Relaxed structures: P-3m1 Co2AlSi2(11-20) on P-4m2 Ga2AsP(100) [zincblende (110)]

2 cells of Co2AlSi2(11-20) on 3 of Ga2AsP(100), with [1-100] along [011]; the film is strained by +4.8% and +1.1% in the plane and −1.7% along its normal. The learned potential PET-MAD placed the film on the substrate, for up to three pairs of terminations. DFT then relaxed up to 6 Å on each side of the interface, with the rest of the substrate held and the rest of the film rigid, and the same atoms of each slab alone.

The interface (12 Al, 18 As, 24 Co, 36 Ga, 18 P and 24 Si atoms), relaxed in r2SCAN+rVV10:
132
Lattice="3.9122 5.5611 0 -7.8245 5.5611 0 0 0 48" pbc="T T F"
As 0 0.17 7.284
As -3.912 5.731 7.284
As 0 5.731 7.284
Ga -5.869 4.547 8.019
Ga -1.956 4.547 8.019
Ga 1.956 4.547 8.019
Ga 0.007 1.435 9.406
Ga -3.906 6.996 9.406
Ga 0.007 6.996 9.406
P -1.951 2.784 9.553
P -5.863 8.345 9.553
P -1.951 8.345 9.553
As 0.004 0.038 11.445
As -3.908 5.599 11.445
As 0.004 5.599 11.445
Ga -1.952 4.15 11.503
Ga 1.96 4.15 11.503
Ga -1.952 9.711 11.503
Ga 0 1.439 13.43
P -1.956 2.781 13.43
P 1.956 2.781 13.43
Ga -3.912 7 13.43
Ga 0 7 13.43
P -1.956 8.342 13.43
As 0 0 15.387
Ga -1.956 4.122 15.387
Ga 1.956 4.122 15.387
As -3.912 5.561 15.387
As 0 5.561 15.387
Ga -1.956 9.683 15.387
Ga 0 1.439 17.343
P -1.956 2.781 17.343
P 1.956 2.781 17.343
Ga -3.912 7 17.343
Ga 0 7 17.343
P -1.956 8.342 17.343
As 0 0 19.299
Ga -1.956 4.122 19.299
Ga 1.956 4.122 19.299
As -3.912 5.561 19.299
As 0 5.561 19.299
Ga -1.956 9.683 19.299
Ga 0 1.439 21.255
P -1.956 2.781 21.255
P 1.956 2.781 21.255
Ga -3.912 7 21.255
Ga 0 7 21.255
P -1.956 8.342 21.255
As 0 0 23.211
Ga -1.956 4.122 23.211
Ga 1.956 4.122 23.211
As -3.912 5.561 23.211
As 0 5.561 23.211
Ga -1.956 9.683 23.211
P 1.938 2.762 25.133
Ga 0.024 7.035 25.149
Ga -0.004 1.426 25.167
P -1.931 2.804 25.151
Ga -3.93 6.983 25.191
P -1.962 8.32 25.184
Ga 1.941 4.117 27.05
Ga -1.917 4.228 27.037
As 0.034 5.65 27.136
As -3.903 11.041 27.078
As -3.934 5.532 27.157
Ga -1.954 9.606 27.185
P -5.916 8.218 28.909
P -1.741 2.983 28.96
Ga 0.244 7.238 28.963
Ga -0.079 1.238 29.077
Ga -4.007 6.85 29.203
P -2.148 8.414 29.311
Al 2.422 3.62 30.952
Co -1.984 3.783 31.039
Al -1.255 6.005 30.993
Co -5.845 6.565 30.984
Co -0.609 8.3 30.984
Si -2.566 9.899 31.047
Si -3.993 5.141 31.147
Co 3.318 5.794 31.204
Si 1.395 6.989 31.348
Si -0.223 2.431 31.476
Co -2.623 5.639 32.949
Si -4.499 7.044 32.916
Si -2.018 7.999 32.937
Co -3.899 9.365 32.868
Co 1.332 2.913 32.953
Al -3.291 3.346 32.98
Si -0.606 4.304 33.05
Al -7.044 6.093 33.017
Co -0.05 6.59 33.024
Si 1.9 5.231 33.059
Si -0.05 2.45 34.903
Co -1.948 3.812 34.894
Si -3.976 5.239 34.893
Co 3.272 5.649 34.883
Al -1.359 6.154 34.91
Co -5.843 6.621 34.894
Si 1.369 7.035 34.912
Co -0.67 8.451 34.882
Al -5.159 8.895 34.878
Si -2.544 9.797 34.885
Co 1.306 2.878 36.793
Al -3.258 3.351 36.8
Si -0.583 4.234 36.809
Si 1.901 5.249 36.809
Co -2.606 5.659 36.793
Al -7.17 6.132 36.8
Co 0.009 6.603 36.793
Si -4.495 7.015 36.809
Si -2.011 8.029 36.809
Co -3.904 9.383 36.793
Co -1.957 3.801 38.697
Co 3.27 5.681 38.701
Al -1.299 6.131 38.679
Co -5.869 6.581 38.697
Co -0.642 8.462 38.701
Al -5.211 8.911 38.679
Si -0.05 2.446 38.755
Si -3.962 5.227 38.755
Si 1.366 7.038 38.757
Si -2.546 9.819 38.757
Si -0.528 4.306 40.514
Si 1.842 5.183 40.519
Si -4.441 7.086 40.514
Si -2.07 7.964 40.519
Co 1.345 2.888 40.551
Co -2.567 5.669 40.551
Co -0.033 6.599 40.551
Co -3.945 9.38 40.551
Al -3.249 3.348 40.749
Al -7.162 6.129 40.749

The strained slab of P-3m1 Co2AlSi2(11-20) alone (12 Al, 24 Co and 24 Si atoms), relaxed in r2SCAN+rVV10:
60
Lattice="3.9122 5.5611 0 -7.8245 5.5611 0 0 0 23.04" pbc="T T F"
Al -1.29 6.141 6.63
Al -5.203 8.922 6.63
Si -0.099 2.417 6.845
Co -1.981 3.826 6.81
Si -4.011 5.197 6.845
Co 3.312 5.676 6.81
Co -5.893 6.607 6.81
Si 1.43 7.086 6.845
Co -0.6 8.457 6.81
Si -2.482 9.866 6.845
Si -0.581 4.268 8.617
Si 1.912 5.233 8.618
Si -4.494 7.049 8.617
Si -2 8.014 8.617
Co 1.324 2.915 8.671
Al -3.246 3.36 8.685
Co -2.588 5.696 8.67
Al -7.159 6.141 8.685
Co 0.007 6.586 8.671
Co -3.905 9.367 8.671
Si -0.052 2.472 10.561
Co -1.934 3.83 10.571
Si -3.964 5.253 10.561
Co 3.265 5.67 10.57
Al -1.291 6.141 10.57
Co -5.846 6.611 10.571
Si 1.383 7.029 10.561
Co -0.647 8.451 10.57
Al -5.203 8.921 10.57
Si -2.529 9.81 10.561
Co 1.314 2.888 12.465
Al -3.25 3.361 12.472
Si -0.575 4.243 12.482
Si 1.909 5.258 12.482
Co -2.598 5.668 12.465
Al -7.162 6.141 12.472
Co 0.017 6.612 12.466
Si -4.487 7.024 12.482
Si -2.003 8.039 12.482
Co -3.895 9.393 12.466
Si -0.042 2.455 14.428
Co -1.949 3.81 14.369
Si -3.954 5.236 14.428
Co 3.278 5.691 14.373
Al -1.291 6.14 14.351
Co -5.861 6.591 14.369
Si 1.374 7.048 14.429
Co -0.634 8.471 14.373
Al -5.203 8.92 14.351
Si -2.538 9.828 14.429
Co 1.354 2.898 16.224
Si -0.52 4.315 16.187
Si 1.85 5.193 16.191
Co -2.559 5.678 16.224
Co -0.025 6.608 16.223
Si -4.433 7.095 16.187
Si -2.062 7.973 16.191
Co -3.937 9.389 16.223
Al -3.241 3.358 16.422
Al -7.154 6.138 16.422

The interface (12 Al, 18 As, 24 Co, 36 Ga, 18 P and 24 Si atoms), relaxed in r2SCAN+rVV10:
132
Lattice="3.9122 5.5611 0 -7.8245 5.5611 0 0 0 48" pbc="T T F"
P -1.956 2.947 7.297
P 1.956 2.947 7.297
P -1.956 8.508 7.297
Ga -0.001 1.808 7.838
Ga -3.914 7.369 7.838
Ga -0.001 7.369 7.838
Ga -1.951 4.116 9.364
Ga 1.961 4.116 9.364
As -3.907 5.553 9.408
As 0.005 5.552 9.408
Ga -1.951 9.678 9.364
As -3.907 11.114 9.408
Ga 0.002 1.443 11.379
P -1.955 2.796 11.365
P 1.958 2.796 11.365
Ga -3.91 7.005 11.379
Ga 0.002 7.005 11.379
P -1.955 8.357 11.365
As 0 0 13.326
Ga -1.956 4.122 13.326
Ga 1.956 4.122 13.326
As -3.912 5.561 13.326
As 0 5.561 13.326
Ga -1.956 9.683 13.326
Ga 0 1.439 15.282
P -1.956 2.781 15.282
P 1.956 2.781 15.282
Ga -3.912 7 15.282
Ga 0 7 15.282
P -1.956 8.342 15.282
As 0 0 17.238
Ga -1.956 4.122 17.238
Ga 1.956 4.122 17.238
As -3.912 5.561 17.238
As 0 5.561 17.238
Ga -1.956 9.683 17.238
Ga 0 1.439 19.194
P -1.956 2.781 19.194
P 1.956 2.781 19.194
Ga -3.912 7 19.194
Ga 0 7 19.194
P -1.956 8.342 19.194
As 0 0 21.15
Ga -1.956 4.122 21.15
Ga 1.956 4.122 21.15
As -3.912 5.561 21.15
As 0 5.561 21.15
Ga -1.956 9.683 21.15
Ga 0 1.439 23.107
P -1.956 2.781 23.107
P 1.956 2.781 23.107
Ga -3.912 7 23.107
Ga 0 7 23.107
P -1.956 8.342 23.107
Ga 1.981 4.155 25.035
As -3.923 5.552 25.043
Ga -1.964 4.124 25.073
As -7.802 5.583 25.062
As 0.005 5.551 25.083
Ga -1.955 9.679 25.056
Ga 0.027 1.542 26.961
P -1.957 2.782 27.033
P 1.988 2.845 26.998
Ga -3.902 7.018 26.962
P -1.928 8.279 26.964
Ga 0.03 6.966 27.064
Ga 2.097 4.317 28.839
As -3.968 5.454 28.835
As -7.649 5.692 28.871
Ga -2.035 9.429 28.999
Ga -2.02 3.957 29.098
As -0.126 5.606 29.151
Al -3.253 6.36 30.949
Al 0.94 3.162 30.977
Co -3.705 3.752 30.986
Co 1.506 5.528 30.991
Co 0.137 0.953 31.055
Si -1.847 2.339 31.122
Si -0.416 7.095 31.085
Co -2.37 8.54 31.17
Si -4.281 9.754 31.331
Si -5.873 5.19 31.425
Co -0.472 2.837 32.916
Si -2.358 4.233 32.904
Si 0.123 5.183 32.917
Co -4.35 5.664 32.949
Co -1.764 6.561 32.867
Co 2.102 3.778 33.003
Al 2.753 6.104 32.976
Si -6.288 7.042 33.035
Si -3.778 7.987 33.044
Al -1.017 8.861 33.009
Co 0.191 1.01 34.882
Si -1.832 2.431 34.876
Al 0.784 3.345 34.891
Co -3.699 3.809 34.878
Si -5.735 5.204 34.892
Co 1.47 5.638 34.868
Al -3.019 6.087 34.871
Si -0.401 6.99 34.872
Co -2.412 8.405 34.877
Si -4.313 9.79 34.898
Co -0.465 2.852 36.78
Co 2.15 3.795 36.781
Si -2.354 4.207 36.797
Si 0.13 5.222 36.797
Co -4.378 5.632 36.78
Al 2.795 6.105 36.787
Co -1.762 6.576 36.781
Si -6.266 6.988 36.797
Si -3.782 8.002 36.797
Al -1.117 8.886 36.787
Co 0.184 0.993 38.684
Si -1.821 2.419 38.743
Al 0.842 3.323 38.666
Co -3.728 3.774 38.684
Si -5.733 5.2 38.743
Co 1.499 5.655 38.688
Al -3.07 6.104 38.666
Si -0.406 7.011 38.744
Co -2.413 8.435 38.688
Si -4.318 9.792 38.744
Co -0.426 2.861 40.539
Co 2.108 3.792 40.538
Si -2.3 4.279 40.502
Si 0.071 5.157 40.506
Co -4.338 5.642 40.539
Co -1.804 6.572 40.538
Si -6.212 7.059 40.502
Si -3.841 7.937 40.506
Al 2.804 6.102 40.737
Al -1.108 8.883 40.737
